Relaxed surfaces of Zr2BN (Cmcm)

Miller indices refer to the conventional cell with roughly a = 3.4 Å, b = 19.2 Å, c = 3.2 Å. A slab's termination, or an adsorbate's site, needn't be the most stable one. Unless it was free, the lattice is the bulk crystal's, which may come from another functional.

A (0 18 1) slab (22 B, 22 N and 44 Zr atoms), relaxed in r2SCAN with the first 37 atoms held:
88
Lattice="3.3669 0 0 1.6835 30.3766 0 0 0 27.9882" pbc="T T F"
B 3.367 5.152 11.71
B 3.367 6.941 12.016
Zr 3.367 17.098 12.109
N 3.367 23.876 12.195
Zr 1.683 0.288 12.308
Zr 1.683 8.765 12.426
N 1.683 15.552 12.539
Zr 1.683 22.331 12.625
B 3.367 2.111 12.718
B 3.367 3.9 13.024
Zr 3.367 14.056 13.117
N 3.367 20.835 13.203
Zr 3.367 27.623 13.316
Zr 1.683 5.723 13.434
N 1.683 12.511 13.547
Zr 1.683 19.29 13.633
B 1.683 29.446 13.725
B 3.367 0.859 14.032
Zr 3.367 11.015 14.125
N 3.367 17.794 14.211
Zr 3.367 24.582 14.324
Zr 1.683 2.682 14.442
N 1.683 9.47 14.554
Zr 1.683 16.249 14.64
B 1.683 26.405 14.733
B 1.683 28.194 15.04
Zr 3.367 7.974 15.132
N 3.367 14.753 15.218
Zr 3.367 21.541 15.331
Zr 3.367 30.018 15.449
N 1.683 6.429 15.562
Zr 1.683 13.208 15.648
B 1.683 23.364 15.741
B 1.683 25.153 16.047
Zr 3.367 4.933 16.14
N 3.367 11.712 16.226
Zr 3.367 18.499 16.339
N 3.367 0.029 7.746
Zr 3.367 29.168 8.085
Zr 1.683 12.472 8.369
N 1.683 27.573 8.573
B 3.367 14.04 8.835
Zr 3.367 26.16 9.179
Zr 1.683 9.387 9.333
Zr 3.367 0.937 9.544
N 1.683 24.643 9.563
B 3.367 11.183 9.739
B 3.367 12.927 10.131
N 3.367 29.896 10.066
Zr 3.367 23.172 10.17
Zr 1.683 6.366 10.334
Zr 1.683 14.819 10.349
N 1.683 21.613 10.496
B 3.367 8.163 10.716
Zr 1.683 28.408 10.752
B 3.367 9.919 10.984
Zr 3.367 20.141 11.144
N 3.367 26.853 11.14
Zr 1.683 3.359 11.31
Zr 1.683 11.731 11.459
N 1.683 18.589 11.508
Zr 1.683 25.382 11.749
Zr 3.367 26.946 16.447
N 1.683 3.45 16.649
Zr 1.683 10.09 16.682
B 1.683 20.347 16.779
Zr 3.367 1.904 17.04
B 1.683 22.123 17.049
N 3.367 8.663 17.273
Zr 3.367 15.537 17.303
Zr 3.367 23.929 17.421
Zr 1.683 7.129 17.621
N 1.683 0.401 17.7
B 1.683 17.348 17.783
B 1.683 19.105 18.058
Zr 1.683 29.36 18.208
N 3.367 5.653 18.271
Zr 3.367 12.437 18.398
Zr 3.367 20.902 18.437
Zr 1.683 4.132 18.642
B 1.683 14.33 18.62
B 1.683 16.077 19.023
N 3.367 2.708 19.227
Zr 3.367 17.876 19.434
Zr 1.683 1.107 19.694
B 1.683 13.218 19.915
N 1.683 30.246 20.018
Zr 3.367 14.783 20.388
